Relaxed structures from a DFT study of an O vacancy holding one H in amorphous In-Zn oxide (In:Zn = 1:5)

They can include metastable forms and reference structures, such as a clean host or a free molecule. Learned potentials proposed many of the starting structures, and made any amorphous part.

A periodic cell (HIn12O77Zn60, charge +1), relaxed in r2SCAN:
150
Lattice="12.2209 0 0 0 12.2209 0 0 0 12.2209" pbc="T T T"
Zn 7.657 1.152 0.015
H 12.04 10.178 0.198
Zn 3.613 5.786 0.331
In 4.941 11.621 0.274
O 5.696 1.807 0.426
Zn 10.408 6.065 0.499
O 2.797 3.978 0.629
Zn 6.589 5.5 0.583
O 11.938 0.676 0.715
Zn 3.714 2.274 0.654
O 0.18 5.786 0.668
Zn 1.545 0.113 0.838
In 10.614 11.187 0.774
Zn 10.258 2.016 0.853
Zn 0.381 3.787 1.047
O 10.356 7.945 1.072
O 9.141 0.342 1.152
O 8.445 5.826 1.218
Zn 1.105 7.593 1.16
O 7.059 9.164 1.183
In 4.943 8.478 1.308
O 3.041 7.398 1.438
Zn 8.372 7.81 1.579
O 5.376 4.733 1.915
O 10.825 3.35 2.079
O 8.036 2.829 2.196
O 4.942 10.655 2.15
In 5.975 2.808 2.369
O 3.812 2.421 2.647
Zn 2.997 4.265 2.633
O 1.943 11.793 2.627
Zn 9.094 4.527 2.655
O 10.86 10.511 2.847
Zn 8.596 1.055 2.854
Zn 0.107 5.673 2.901
Zn 6.684 10.174 2.89
O 1.062 4.024 2.979
O 0.604 7.622 3.048
O 5.736 7.577 3.079
In 10.78 8.205 3.274
Zn 2.63 7.544 3.433
O 8.725 8.699 3.415
Zn 3.468 10.811 3.364
Zn 5.154 5.832 3.522
O 10.541 6.016 3.499
Zn 0.185 11.51 3.508
O 7.527 11.801 3.481
Zn 9.139 10.686 3.822
In 2.586 1.351 3.928
Zn 11.247 2.468 3.853
O 3.165 5.761 3.857
O 0.497 1.19 4.221
O 2.996 9.195 4.297
O 9.635 1.456 4.447
O 6.216 2.161 4.37
Zn 7.146 7.961 4.352
O 8.502 4.554 4.629
O 4.018 0.004 4.72
Zn 6.056 0.193 4.664
Zn 8.068 2.694 4.84
O 6.381 9.725 4.897
Zn 1.156 4.041 4.989
O 5.306 4.887 5.226
Zn 10.293 5.152 5.258
O 2.724 2.941 5.395
Zn 4.771 3.044 5.41
O 0.4 10.855 5.361
O 11.497 3.619 5.497
O 10.872 8.263 5.512
Zn 4.642 9.151 5.47
O 9.336 10.931 5.737
Zn 3.451 5.686 5.847
Zn 7.091 5.165 5.863
Zn 0.211 7.291 5.913
Zn 1.919 9.864 5.857
Zn 0.749 0.48 6.048
O 1.198 5.746 5.958
O 7.448 7.091 6.042
Zn 11.047 10.098 6.28
O 4.154 7.431 6.384
In 9.45 0.637 6.502
Zn 9.27 7.585 6.604
O 6.303 12.106 6.569
In 7.466 10.379 6.748
O 8.341 2.324 6.779
O 3.547 10.157 6.874
In 4.21 12.162 6.994
O 11.415 0.93 7.133
O 4.769 2.116 7.152
O 10.011 5.814 7.165
Zn 5.882 7.282 7.244
O 1.245 8.382 7.217
O 2.206 0.698 7.316
Zn 11.557 2.863 7.308
Zn 8.987 4.084 7.628
O 3.108 4.845 7.641
Zn 6.592 2.412 7.723
In 2.821 2.713 7.735
O 7.087 4.408 7.705
Zn 1.124 5.219 7.832
Zn 3.141 8.356 7.757
O 8.973 9.11 7.823
O 6.128 9.16 7.793
O 11.589 10.511 8.129
O 0.89 3.315 8.395
O 8.375 11.797 8.424
Zn 0.162 0.029 8.648
Zn 0.106 8.785 8.636
O 10.227 3.205 8.805
O 5.437 6.502 9.001
Zn 7.623 8.419 9.054
Zn 3.759 5.709 9.171
Zn 4.998 9.976 9.203
O 4.7 11.891 9.204
O 0.044 5.81 9.324
In 10.23 6.439 9.297
Zn 6.684 0.005 9.446
Zn 6.905 5.307 9.401
In 9.866 10.61 9.355
O 7.074 1.911 9.57
O 8.237 6.693 9.557
O 3.597 8.566 9.586
Zn 9.237 1.662 9.682
O 10.935 8.367 9.816
O 10.693 0.369 9.975
O 3.726 2.576 10.03
Zn 11.611 3.926 10.011
O 1.335 0.136 10.138
Zn 3.163 0.603 10.093
O 6.512 9.216 10.396
Zn 5.278 7.728 10.53
Zn 5.663 2.723 10.702
O 2.697 5.575 10.723
Zn 2.296 3.61 10.893
Zn 12.164 1.169 11.016
O 10.209 5.124 11.029
Zn 0.904 6.304 10.988
O 6.705 4.38 11.123
Zn 2.611 9.021 11.181
O 0.456 3.066 11.403
Zn 8.601 4.164 11.359
O 9.509 10.177 11.404
O 0.962 8.205 11.543
O 6.759 11.807 11.473
O 9.07 2.334 11.563
Zn 11.146 8.797 11.695
Zn 7.606 10.031 11.76
O 4.115 9.758 11.995
O 3.197 0.531 12.197
O 5.271 6.812 12.19

A periodic cell (HIn12O77Zn60, charge +1), relaxed in HSE06:
150
Lattice="12.2209 0 0 0 12.2209 0 0 0 12.2209" pbc="T T T"
Zn 7.652 1.156 0.041
H 12.035 10.178 0.209
Zn 3.595 5.796 0.318
In 4.926 11.586 0.274
O 5.71 1.843 0.438
Zn 10.406 6.07 0.501
O 2.809 3.975 0.627
Zn 6.571 5.493 0.58
O 11.946 0.656 0.701
Zn 3.733 2.269 0.659
O 0.178 5.794 0.668
Zn 1.556 0.091 0.841
In 10.618 11.18 0.784
Zn 10.267 1.999 0.851
Zn 0.378 3.796 1.042
O 10.349 7.948 1.074
O 9.155 0.333 1.153
O 8.443 5.808 1.211
Zn 1.101 7.606 1.154
O 7.057 9.152 1.178
In 4.947 8.462 1.31
O 3.037 7.403 1.437
Zn 8.373 7.801 1.586
O 5.385 4.726 1.929
O 10.826 3.341 2.072
O 4.937 10.644 2.145
O 8.027 2.811 2.22
In 5.974 2.813 2.378
Zn 2.99 4.255 2.634
O 1.942 11.786 2.63
O 3.811 2.414 2.651
Zn 9.086 4.515 2.656
O 10.858 10.509 2.85
Zn 8.591 1.034 2.854
Zn 0.101 5.687 2.884
Zn 6.672 10.158 2.889
O 1.055 4.037 2.976
O 0.594 7.636 3.039
O 5.743 7.581 3.076
In 10.776 8.199 3.276
Zn 2.62 7.547 3.425
O 8.729 8.688 3.417
Zn 3.467 10.809 3.361
Zn 5.143 5.838 3.519
O 10.543 6.023 3.499
Zn 0.192 11.499 3.521
O 7.528 11.78 3.475
Zn 9.135 10.663 3.835
In 2.595 1.348 3.93
Zn 11.259 2.464 3.853
O 3.162 5.764 3.855
O 0.519 1.19 4.221
O 2.997 9.195 4.301
O 9.639 1.449 4.436
O 6.218 2.155 4.362
Zn 7.146 7.964 4.365
O 8.506 4.549 4.633
O 4.012 0.005 4.715
Zn 6.058 0.188 4.66
Zn 8.074 2.691 4.828
O 6.386 9.722 4.906
Zn 1.157 4.05 4.983
O 5.308 4.89 5.225
Zn 10.3 5.145 5.251
O 2.729 2.942 5.383
Zn 4.779 3.045 5.408
O 0.397 10.856 5.375
O 11.501 3.612 5.496
O 10.868 8.264 5.508
Zn 4.64 9.159 5.48
O 9.329 10.945 5.748
Zn 3.458 5.693 5.847
Zn 7.091 5.164 5.863
Zn 0.214 7.305 5.927
Zn 1.924 9.867 5.856
O 1.185 5.748 5.96
O 7.442 7.084 6.048
Zn 0.751 0.48 6.05
Zn 11.038 10.095 6.286
O 4.15 7.438 6.393
In 9.464 0.647 6.473
Zn 9.261 7.585 6.614
O 6.292 12.098 6.561
O 8.349 2.31 6.769
In 7.464 10.393 6.76
O 3.549 10.174 6.875
In 4.216 12.169 6.992
O 11.412 0.926 7.126
O 4.772 2.119 7.153
O 10.018 5.818 7.163
O 1.235 8.399 7.226
O 2.228 0.709 7.295
Zn 11.566 2.857 7.313
Zn 5.874 7.29 7.251
Zn 8.993 4.082 7.616
O 3.109 4.838 7.639
Zn 6.602 2.409 7.728
In 2.823 2.715 7.699
O 7.097 4.399 7.702
Zn 1.126 5.203 7.829
Zn 3.132 8.376 7.751
O 8.975 9.126 7.818
O 6.138 9.164 7.788
O 11.565 10.512 8.144
O 0.908 3.301 8.377
O 8.35 11.786 8.432
Zn 0.094 8.801 8.648
Zn 0.138 0.027 8.659
O 10.231 3.213 8.8
O 5.435 6.502 9.009
Zn 7.635 8.429 9.054
Zn 3.772 5.68 9.172
Zn 4.997 9.975 9.183
O 4.701 11.889 9.2
O 0.04 5.798 9.32
In 10.233 6.428 9.292
Zn 6.913 5.319 9.391
In 9.848 10.641 9.353
Zn 6.676 0.01 9.471
O 8.249 6.696 9.522
O 7.076 1.91 9.576
O 3.6 8.574 9.579
Zn 9.236 1.685 9.69
O 10.933 8.335 9.817
O 10.69 0.383 9.963
O 3.734 2.583 10.05
Zn 11.603 3.936 10.017
O 1.342 0.135 10.127
Zn 3.169 0.62 10.09
O 6.517 9.226 10.388
Zn 5.284 7.739 10.529
Zn 5.676 2.733 10.716
O 2.689 5.581 10.716
Zn 2.295 3.616 10.896
Zn 12.179 1.161 11.014
O 10.203 5.138 11.025
Zn 0.899 6.322 10.975
O 6.717 4.394 11.115
Zn 2.615 9.016 11.168
O 0.45 3.068 11.398
Zn 8.607 4.17 11.394
O 9.511 10.193 11.391
O 0.959 8.219 11.539
O 6.738 11.811 11.506
O 9.067 2.337 11.575
Zn 11.118 8.796 11.685
Zn 7.602 10.035 11.763
O 4.114 9.734 12.011
O 3.213 0.518 12.205
O 5.263 6.814 12.189

A periodic cell (HIn12O77Zn60, charge +1), relaxed in r2SCAN:
150
Lattice="12.2209 0 0 0 12.2209 0 0 0 12.2209" pbc="T T T"
O 3.252 0.357 0.047
H 3.484 9.8 0.114
Zn 3.584 5.861 0.321
Zn 10.301 5.967 0.437
In 5.132 11.701 0.417
O 5.726 1.684 0.489
O 0.03 5.605 0.529
O 2.966 3.95 0.594
Zn 6.615 5.47 0.593
O 0.076 0.031 0.737
Zn 3.563 2.112 0.751
In 10.528 11.251 0.811
Zn 9.757 2.34 0.923
Zn 1.813 11.314 0.888
O 10.295 7.903 1.036
O 9.077 0.431 1.147
Zn 0.27 3.66 1.053
Zn 1.521 8.742 1.061
O 7.144 9.215 1.215
O 8.441 5.837 1.28
O 3.104 7.541 1.399
In 5.094 8.402 1.399
Zn 8.365 7.789 1.649
O 5.438 4.713 1.96
O 10.815 3.291 2.117
O 8.094 2.863 2.178
O 4.978 10.591 2.211
In 5.995 2.782 2.344
Zn 0.233 5.894 2.512
Zn 3.024 4.283 2.585
O 3.83 2.425 2.684
Zn 9.119 4.642 2.733
O 0.652 7.846 2.718
O 10.866 10.523 2.805
O 2.1 11.801 2.777
Zn 8.561 1.038 2.907
O 1.078 4.157 2.877
Zn 6.735 10.168 2.95
O 5.969 7.435 3.05
In 10.843 8.208 3.227
Zn 2.554 7.523 3.342
Zn 0.251 11.529 3.404
O 10.704 6.036 3.477
O 8.787 8.706 3.473
Zn 3.567 10.781 3.513
Zn 5.19 5.784 3.569
O 7.544 11.783 3.58
O 3.2 5.788 3.846
Zn 11.209 2.433 3.884
Zn 9.2 10.683 3.867
In 2.601 1.334 3.951
O 0.479 1.194 4.186
O 3.018 9.113 4.32
O 6.245 2.201 4.368
Zn 7.241 7.902 4.403
O 9.581 1.473 4.496
O 8.533 4.634 4.663
O 4.101 0.037 4.813
Zn 6.111 0.264 4.774
Zn 8.08 2.77 4.868
Zn 1.134 4.089 4.862
O 6.349 9.636 4.892
Zn 10.385 5.19 5.237
O 5.302 4.894 5.303
O 0.407 10.84 5.29
O 2.681 2.935 5.399
Zn 4.736 3.05 5.4
O 11.511 3.608 5.485
O 10.891 8.25 5.529
Zn 4.616 9.071 5.519
Zn 1.893 9.813 5.834
O 9.34 10.94 5.783
Zn 7.099 5.196 5.917
Zn 3.405 5.698 5.87
Zn 0.204 7.246 5.949
Zn 0.666 0.472 6
O 1.207 5.709 5.983
O 7.462 7.124 6.144
Zn 11.083 10.109 6.25
O 4.121 7.408 6.492
In 9.381 0.659 6.565
In 7.433 10.266 6.648
Zn 9.307 7.605 6.673
O 6.408 12.069 6.678
O 8.258 2.365 6.798
O 3.519 10.166 6.848
In 4.209 12.143 7.033
O 4.72 2.082 7.133
O 11.379 0.891 7.151
O 10.023 5.796 7.159
O 1.264 8.329 7.226
Zn 11.58 2.829 7.278
Zn 5.855 7.264 7.322
O 2.08 0.646 7.399
In 2.771 2.68 7.747
Zn 8.965 4.054 7.668
O 3.091 4.804 7.674
Zn 6.513 2.521 7.783
O 7.067 4.48 7.776
Zn 3.144 8.423 7.841
O 6.101 9.158 7.815
Zn 1.099 5.201 7.879
O 8.917 9.208 7.851
O 11.692 10.433 8.091
O 0.858 3.291 8.434
Zn 0.086 8.653 8.636
Zn 0.405 12.13 8.6
O 8.658 12.114 8.661
O 10.258 3.154 8.79
O 5.301 6.609 9.109
Zn 7.615 8.398 9.081
Zn 3.673 5.699 9.2
O 4.761 11.903 9.165
In 10.223 6.312 9.29
Zn 5.064 10.013 9.251
In 9.997 10.575 9.329
Zn 6.745 0.097 9.353
O 0.053 5.783 9.414
Zn 6.774 5.407 9.464
O 8.228 6.666 9.524
Zn 9.663 1.445 9.622
O 6.799 1.991 9.62
O 10.794 8.319 9.705
O 3.431 8.85 9.677
O 11.116 0.206 10.022
O 3.572 2.497 10.046
Zn 11.671 3.828 10.068
Zn 3.279 0.505 10.206
O 1.612 11.714 10.163
O 6.516 9.151 10.431
Zn 5.016 7.871 10.632
Zn 2.01 9.842 10.645
Zn 5.452 2.759 10.727
O 2.628 5.61 10.769
Zn 2.25 3.639 10.973
Zn 8.477 3.986 10.983
O 10.103 4.968 10.971
O 6.611 4.361 11.136
Zn 0.879 6.438 11.136
Zn 0.286 0.839 11.222
O 9.063 2.215 11.368
O 0.786 8.414 11.401
O 9.66 10.164 11.449
O 6.819 11.725 11.384
O 0.487 2.827 11.45
Zn 11.022 8.593 11.625
Zn 7.668 9.976 11.73
Zn 7.623 1.114 12.034
O 4.402 9.752 11.981
O 5.3 6.805 12.204

A periodic cell (HIn12O77Zn60, charge +1), relaxed in HSE06:
150
Lattice="12.2209 0 0 0 12.2209 0 0 0 12.2209" pbc="T T T"
O 3.275 0.372 0.046
H 3.516 9.79 0.123
Zn 3.586 5.874 0.303
Zn 10.293 5.97 0.43
In 5.126 11.702 0.428
O 5.732 1.682 0.526
O 0.02 5.605 0.521
O 2.996 3.959 0.596
Zn 6.615 5.46 0.582
O 0.059 0.045 0.737
Zn 3.601 2.122 0.766
In 10.535 11.252 0.823
Zn 9.751 2.318 0.94
Zn 1.81 11.339 0.882
O 10.298 7.905 1.031
Zn 1.518 8.737 1.032
Zn 0.248 3.667 1.051
O 9.086 0.416 1.161
O 7.146 9.203 1.219
O 8.442 5.831 1.283
O 3.113 7.551 1.386
In 5.104 8.395 1.391
Zn 8.38 7.788 1.653
O 5.47 4.706 1.97
O 10.805 3.289 2.12
O 8.086 2.838 2.186
O 4.98 10.598 2.208
In 5.997 2.787 2.363
Zn 0.22 5.896 2.502
Zn 3.004 4.276 2.589
O 3.831 2.431 2.703
Zn 9.106 4.629 2.732
O 0.647 7.847 2.707
O 10.867 10.518 2.803
O 2.096 11.813 2.777
Zn 8.548 1.018 2.917
O 1.066 4.16 2.873
Zn 6.721 10.154 2.955
O 5.942 7.459 3.064
In 10.848 8.2 3.225
Zn 2.556 7.54 3.323
Zn 0.256 11.523 3.421
O 10.703 6.046 3.48
O 8.797 8.691 3.476
Zn 3.561 10.788 3.5
Zn 5.173 5.792 3.556
O 7.545 11.759 3.582
O 3.189 5.797 3.834
Zn 11.211 2.423 3.89
Zn 9.201 10.66 3.88
In 2.603 1.332 3.951
O 0.493 1.194 4.195
O 3.014 9.125 4.321
O 6.251 2.193 4.368
Zn 7.237 7.905 4.404
O 9.583 1.456 4.494
O 8.531 4.621 4.662
O 4.09 0.042 4.814
Zn 6.106 0.256 4.771
Zn 8.09 2.757 4.87
Zn 1.126 4.093 4.861
O 6.354 9.632 4.907
Zn 10.382 5.181 5.23
O 5.294 4.896 5.291
O 0.403 10.837 5.305
O 2.675 2.932 5.391
Zn 4.734 3.05 5.394
O 11.507 3.601 5.487
O 10.89 8.25 5.527
Zn 4.608 9.079 5.523
Zn 1.897 9.818 5.84
O 9.335 10.943 5.792
Zn 7.09 5.194 5.909
Zn 3.403 5.71 5.864
Zn 0.665 0.467 6.005
O 1.195 5.715 5.979
Zn 0.213 7.267 5.97
O 7.453 7.116 6.141
Zn 11.078 10.101 6.267
O 4.109 7.42 6.5
In 9.391 0.652 6.557
Zn 9.296 7.603 6.675
In 7.428 10.273 6.653
O 6.397 12.06 6.669
O 8.271 2.344 6.794
O 3.522 10.184 6.849
In 4.213 12.151 7.032
O 11.373 0.883 7.149
O 4.713 2.081 7.128
O 10.024 5.797 7.156
Zn 11.577 2.816 7.283
Zn 5.843 7.278 7.32
O 1.256 8.342 7.253
O 2.09 0.652 7.393
In 2.767 2.681 7.717
Zn 8.967 4.047 7.653
O 3.087 4.795 7.668
Zn 6.519 2.504 7.774
O 7.07 4.46 7.758
Zn 3.139 8.452 7.848
O 6.109 9.163 7.816
O 8.916 9.225 7.841
Zn 1.097 5.185 7.867
O 11.684 10.426 8.113
O 0.866 3.281 8.416
Zn 0.404 12.123 8.61
Zn 0.08 8.655 8.676
O 8.656 12.106 8.666
O 10.253 3.154 8.793
O 5.295 6.604 9.106
Zn 7.629 8.404 9.074
Zn 3.679 5.675 9.197
Zn 5.067 10.017 9.25
O 4.769 11.907 9.159
In 10.218 6.305 9.28
In 9.995 10.591 9.332
Zn 6.748 0.1 9.387
Zn 6.775 5.409 9.436
O 0.042 5.777 9.397
O 8.229 6.658 9.469
Zn 9.655 1.443 9.627
O 6.805 1.993 9.615
O 10.756 8.302 9.7
O 3.445 8.867 9.686
O 11.114 0.211 10.016
O 3.584 2.51 10.054
Zn 11.67 3.833 10.06
Zn 3.29 0.518 10.203
O 1.617 11.734 10.168
O 6.538 9.161 10.424
Zn 5.045 7.874 10.624
Zn 5.463 2.773 10.71
Zn 2.034 9.858 10.682
O 2.625 5.608 10.761
Zn 2.259 3.636 10.988
Zn 8.486 3.966 10.976
O 10.091 4.983 10.957
O 6.624 4.368 11.115
Zn 0.872 6.429 11.118
Zn 0.283 0.841 11.22
O 9.058 2.203 11.381
O 0.486 2.838 11.446
O 0.769 8.405 11.351
O 6.811 11.732 11.413
O 9.673 10.184 11.453
Zn 11.012 8.598 11.612
Zn 7.667 9.984 11.743
O 4.428 9.752 11.995
Zn 7.619 1.114 12.076
O 5.307 6.809 12.203

A periodic cell (HIn12O77Zn60, charge +1), relaxed in r2SCAN:
150
Lattice="12.2209 0 0 0 12.2209 0 0 0 12.2209" pbc="T T T"
O 5.17 6.822 0
Zn 7.728 1.216 0.077
Zn 3.404 5.938 0.271
O 5.655 1.826 0.412
In 4.99 11.785 0.397
Zn 10.392 6 0.538
Zn 3.671 2.382 0.581
O 2.69 4.069 0.608
Zn 6.443 5.431 0.551
O 0.226 5.984 0.558
O 12.011 0.531 0.676
Zn 10.366 1.982 0.787
Zn 1.622 0.046 0.868
In 10.702 11.103 0.861
Zn 0.47 3.924 0.987
O 9.264 0.344 1.13
Zn 0.844 7.933 1.116
O 8.333 5.698 1.181
O 10.141 7.806 1.207
O 7.032 9.14 1.228
O 2.839 7.633 1.262
In 4.908 8.544 1.291
Zn 8.204 7.677 1.676
O 10.874 3.404 1.943
O 5.308 4.698 1.946
O 7.991 2.757 2.103
O 4.954 10.704 2.207
In 5.939 2.784 2.378
O 3.773 2.423 2.591
Zn 3.016 4.289 2.621
Zn 9.064 4.453 2.609
O 1.967 11.755 2.671
Zn 8.615 1.02 2.789
Zn 6.692 10.171 2.921
O 10.883 10.455 2.908
O 1.048 4.037 2.998
Zn 0.177 5.724 2.962
O 5.704 7.613 3.064
O 0.551 7.651 3.058
Zn 2.57 7.615 3.317
In 10.706 8.134 3.336
Zn 3.492 10.801 3.437
Zn 5.142 5.864 3.509
O 10.557 5.946 3.487
O 8.666 8.672 3.493
O 7.58 11.795 3.505
Zn 0.221 11.46 3.573
Zn 11.413 2.561 3.718
O 3.141 5.844 3.776
In 2.624 1.343 3.924
Zn 9.141 10.623 3.863
O 0.535 1.173 4.236
O 9.756 1.56 4.253
O 2.985 9.18 4.325
O 6.222 2.141 4.371
Zn 7.059 7.998 4.426
O 8.49 4.509 4.573
Zn 6.088 0.16 4.692
O 4.052 0.011 4.759
Zn 8.077 2.658 4.802
O 6.372 9.799 4.941
Zn 1.193 4.031 5.028
O 5.27 4.894 5.192
Zn 10.295 5.077 5.233
O 2.752 2.927 5.396
Zn 4.799 3.049 5.45
O 0.389 10.85 5.44
O 11.538 3.575 5.509
O 10.882 8.221 5.525
Zn 4.645 9.167 5.505
Zn 7.072 5.104 5.838
Zn 3.438 5.74 5.807
O 9.405 10.98 5.764
Zn 1.901 9.817 5.896
O 1.233 5.746 5.957
O 7.425 7.021 6.027
Zn 0.235 7.293 5.973
Zn 0.892 0.466 6.066
In 9.793 0.73 6.18
O 4.179 7.445 6.398
Zn 11.042 10.008 6.39
Zn 9.258 7.498 6.558
O 6.362 12.194 6.622
O 8.483 2.193 6.703
In 7.554 10.469 6.842
O 3.546 10.168 6.891
In 4.251 12.152 7.043
O 10.014 5.742 7.124
O 11.574 0.954 7.155
O 4.806 2.102 7.166
Zn 5.902 7.277 7.264
O 1.254 8.366 7.277
O 2.274 0.707 7.386
Zn 11.662 2.894 7.364
Zn 6.709 2.102 7.617
Zn 9.022 3.997 7.58
O 7.118 4.22 7.605
O 3.141 4.868 7.623
O 9.077 9.05 7.734
In 2.89 2.733 7.764
Zn 3.159 8.378 7.783
O 6.223 9.152 7.779
Zn 1.169 5.24 7.854
O 11.621 10.454 8.212
O 0.977 3.343 8.475
O 8.247 11.533 8.659
Zn 0.202 12.192 8.666
O 10.271 3.189 8.795
Zn 0.196 8.783 8.833
O 5.515 6.391 8.971
Zn 7.74 8.401 8.997
Zn 3.77 5.782 9.144
Zn 5.176 9.952 9.235
Zn 6.949 5.143 9.279
O 0.021 5.837 9.296
In 10.212 6.425 9.266
O 4.734 11.85 9.259
O 8.212 6.604 9.449
In 9.905 10.562 9.439
O 7.12 1.858 9.545
O 3.867 8.476 9.54
Zn 6.7 12.168 9.632
Zn 9.254 1.662 9.686
O 10.822 8.344 9.939
O 10.703 0.358 9.957
O 3.723 2.566 10.037
Zn 3.182 0.568 10.111
Zn 11.565 3.95 10.058
O 1.362 0.061 10.167
O 6.668 9.134 10.418
Zn 5.503 7.593 10.509
Zn 5.682 2.7 10.627
O 2.639 5.608 10.649
O 1.24 8.487 10.577
Zn 2.243 3.637 10.787
Zn 0.879 6.404 10.939
Zn 12.195 1.135 10.999
O 10.194 5.136 11.043
Zn 2.915 9.197 11.033
O 6.677 4.361 11.082
H 0.628 8.925 11.219
O 0.437 3.05 11.398
Zn 8.569 4.204 11.46
O 9.538 10.187 11.529
O 9.11 2.374 11.552
O 6.828 11.826 11.626
Zn 7.61 10.03 11.838
Zn 10.847 8.702 11.86
O 4.274 9.915 11.989
O 3.204 0.588 12.208

A periodic cell (HIn12O77Zn60, charge +1), relaxed in HSE06:
150
Lattice="12.2209 0 0 0 12.2209 0 0 0 12.2209" pbc="T T T"
Zn 7.73 1.236 0.119
Zn 3.382 5.95 0.266
O 5.636 1.83 0.417
In 4.983 11.772 0.394
Zn 6.409 5.421 0.546
Zn 10.406 6.005 0.547
Zn 3.661 2.369 0.586
O 2.686 4.064 0.606
O 0.23 5.994 0.572
O 12.023 0.498 0.659
Zn 10.376 1.968 0.786
In 10.709 11.094 0.874
Zn 1.63 12.216 0.874
Zn 0.481 3.925 0.981
O 9.286 0.336 1.136
Zn 0.844 8.003 1.133
O 8.327 5.657 1.163
O 10.12 7.803 1.209
O 7.033 9.136 1.215
O 2.842 7.648 1.268
In 4.919 8.537 1.284
Zn 8.193 7.665 1.684
O 10.869 3.395 1.945
O 5.303 4.675 1.952
O 7.962 2.709 2.073
O 4.956 10.703 2.198
In 5.924 2.77 2.377
O 3.763 2.411 2.596
Zn 3.007 4.278 2.624
Zn 9.047 4.413 2.596
O 1.967 11.745 2.682
Zn 8.617 0.996 2.792
Zn 0.173 5.746 2.919
Zn 6.687 10.159 2.914
O 10.882 10.456 2.908
O 1.04 4.053 2.993
O 5.753 7.585 3.023
O 0.545 7.672 3.059
Zn 2.564 7.618 3.318
In 10.7 8.125 3.336
Zn 3.5 10.801 3.435
Zn 5.135 5.859 3.501
O 10.564 5.955 3.481
O 8.672 8.665 3.496
O 7.584 11.774 3.504
Zn 0.229 11.446 3.591
Zn 11.424 2.559 3.722
O 3.144 5.847 3.774
In 2.63 1.338 3.931
Zn 9.14 10.602 3.883
O 0.554 1.172 4.235
O 9.752 1.565 4.246
O 2.993 9.182 4.33
O 6.224 2.133 4.357
Zn 7.061 7.995 4.431
O 8.492 4.493 4.558
Zn 6.092 0.152 4.692
O 4.05 0.015 4.755
Zn 8.073 2.649 4.81
O 6.37 9.784 4.934
Zn 1.194 4.046 5.019
O 5.274 4.892 5.188
Zn 10.301 5.069 5.214
O 2.757 2.933 5.381
Zn 4.803 3.046 5.44
O 11.543 3.57 5.51
O 10.881 8.22 5.516
Zn 4.644 9.177 5.526
O 0.384 10.851 5.458
Zn 7.076 5.101 5.83
Zn 3.446 5.744 5.811
O 9.399 11.005 5.776
Zn 1.906 9.822 5.895
O 1.229 5.749 5.968
O 7.418 7.01 6.027
Zn 0.238 7.303 5.984
Zn 0.892 0.465 6.07
In 9.807 0.745 6.158
O 4.177 7.449 6.409
Zn 11.02 10.002 6.402
Zn 9.251 7.492 6.559
O 6.355 12.172 6.615
O 8.491 2.182 6.702
O 3.548 10.186 6.895
In 7.555 10.472 6.85
In 4.262 12.159 7.042
O 11.569 0.957 7.144
O 10.027 5.743 7.112
O 4.816 2.105 7.162
Zn 5.899 7.275 7.272
O 1.245 8.382 7.285
O 2.303 0.723 7.357
Zn 11.675 2.892 7.374
Zn 6.716 2.135 7.634
Zn 9.037 4.004 7.566
O 7.136 4.223 7.604
O 3.148 4.86 7.625
In 2.9 2.735 7.738
O 9.081 9.06 7.706
Zn 3.153 8.396 7.779
O 6.231 9.149 7.767
Zn 1.174 5.227 7.859
O 11.593 10.457 8.228
O 1.003 3.333 8.46
O 8.214 11.486 8.687
Zn 0.17 12.195 8.668
O 10.278 3.203 8.792
Zn 0.186 8.8 8.844
O 5.513 6.392 8.983
Zn 7.757 8.422 8.99
Zn 3.785 5.748 9.154
Zn 5.181 9.949 9.214
Zn 6.96 5.157 9.279
O 0.014 5.825 9.3
In 10.216 6.421 9.264
O 4.738 11.848 9.256
O 8.226 6.614 9.395
O 3.868 8.487 9.534
In 9.898 10.598 9.453
O 7.123 1.86 9.554
Zn 9.257 1.703 9.707
Zn 6.696 12.179 9.658
O 10.695 0.377 9.949
O 10.813 8.327 9.934
O 3.724 2.571 10.047
O 1.365 0.07 10.137
Zn 3.185 0.58 10.104
Zn 11.541 3.965 10.08
O 6.677 9.141 10.41
Zn 5.504 7.608 10.506
Zn 5.688 2.705 10.645
O 2.628 5.612 10.647
O 1.232 8.496 10.583
Zn 2.233 3.641 10.776
Zn 0.87 6.415 10.939
Zn 12.213 1.123 10.999
O 10.182 5.161 11.044
Zn 2.922 9.192 11.027
O 6.681 4.369 11.077
H 0.634 8.938 11.222
O 0.425 3.05 11.393
Zn 8.567 4.225 11.535
O 9.553 10.205 11.532
O 9.11 2.39 11.569
O 6.822 11.843 11.657
Zn 10.816 8.687 11.848
Zn 7.61 10.043 11.834
O 4.268 9.906 12.006
O 3.203 0.567 12.21
O 5.158 6.826 12.215
